Relaxed crystal structures

Pd7Se4 (P21212), relaxed in r2SCAN:
{"group": "P2_12_12", "cell": {"a": 7.038, "b": 10.36, "c": 5.3}, "sites": [["Pd", "2a", 0, 0, 0.177], ["Pd", "4c", 0.0865, 0.2263, 0.4935], ["Pd", "4c", 0.1259, 0.6328, 0.8378], ["Pd", "4c", 0.1888, 0.4172, 0.1482], ["Se", "2a", 0, 0, 0.6717], ["Se", "2b", 0, 0.5, 0.4999], ["Se", "4c", 0.1746, 0.7803, 0.1843]]}

BaPdSe (Cmcm), relaxed in r2SCAN:
{"group": "Cmcm", "cell": {"a": 6.404, "b": 8.096, "c": 6.451}, "sites": [["Ba", "4c", 0, 0.658, 0.25], ["Pd", "4a", 0, 0, 0], ["Se", "4c", 0, 0.2322, 0.25]]}

BaPdSe (P213), relaxed in r2SCAN:
{"group": "P2_13", "cell": {"a": 6.874}, "sites": [["Ba", "4a", 0.0833, 0.0833, 0.0833], ["Pd", "4a", 0.4068, 0.4068, 0.4068], ["Se", "4a", 0.8122, 0.8122, 0.8122]]}

BaPd2Se3 (P41212), relaxed in r2SCAN:
{"group": "P4_12_12", "cell": {"a": 7.033, "c": 13.129}, "sites": [["Ba", "4a", 0.6699, 0.6699, 0], ["Pd", "8b", 0.2496, 0.5006, 0.1251], ["Se", "4a", 0.2511, 0.2511, 0], ["Se", "8b", 0.3401, 0.2502, 0.2483]]}

BaPd2Se3 (P212121), relaxed in r2SCAN:
{"group": "P2_12_12_1", "cell": {"a": 6.804, "b": 7.197, "c": 13.168}, "sites": [["Ba", "4a", 0.9563, 0.6501, 0.124], ["Pd", "4a", 0.5002, 0.5177, 0.2498], ["Pd", "4a", 0.7337, 0.2497, 0.9999], ["Se", "4a", 0.4846, 0.2674, 0.1288], ["Se", "4a", 0.5473, 0.2674, 0.3762], ["Se", "4a", 0.4839, 0.3694, 0.88]]}

BaPdSe (Cmcm), relaxed in r2SCANh:
{"group": "Cmcm", "cell": {"a": 6.4, "b": 8.079, "c": 6.46}, "sites": [["Ba", "4c", 0, 0.6582, 0.25], ["Pd", "4a", 0, 0, 0], ["Se", "4c", 0, 0.232, 0.25]]}

KPdSe (P21/c), relaxed in r2SCAN:
{"group": "P2_1/c", "cell": {"a": 6.74, "b": 7.837, "c": 8.011, "beta": 128.9}, "sites": [["K", "4e", 0.3398, 0.4383, 0.1829], ["Pd", "4e", 0.0336, 0.8903, 0.8977], ["Se", "4e", 0.1442, 0.8247, 0.252]]}

CsPdSe (P21/c), relaxed in r2SCAN:
{"group": "P2_1/c", "cell": {"a": 7.321, "b": 7.931, "c": 8.173, "beta": 127.26}, "sites": [["Cs", "4e", 0.3557, 0.4339, 0.1993], ["Pd", "4e", 0.0273, 0.8888, 0.8981], ["Se", "4e", 0.1198, 0.8251, 0.2412]]}

CsPdSe (C2/m), relaxed in r2SCAN:
{"group": "C2/m", "cell": {"a": 13.52, "b": 4.456, "c": 6.721, "beta": 106.58}, "sites": [["Cs", "4i", 0.0996, 0, 0.3035], ["Pd", "4i", 0.2055, 0, 0.8939], ["Se", "4i", 0.364, 0, 0.2151]]}
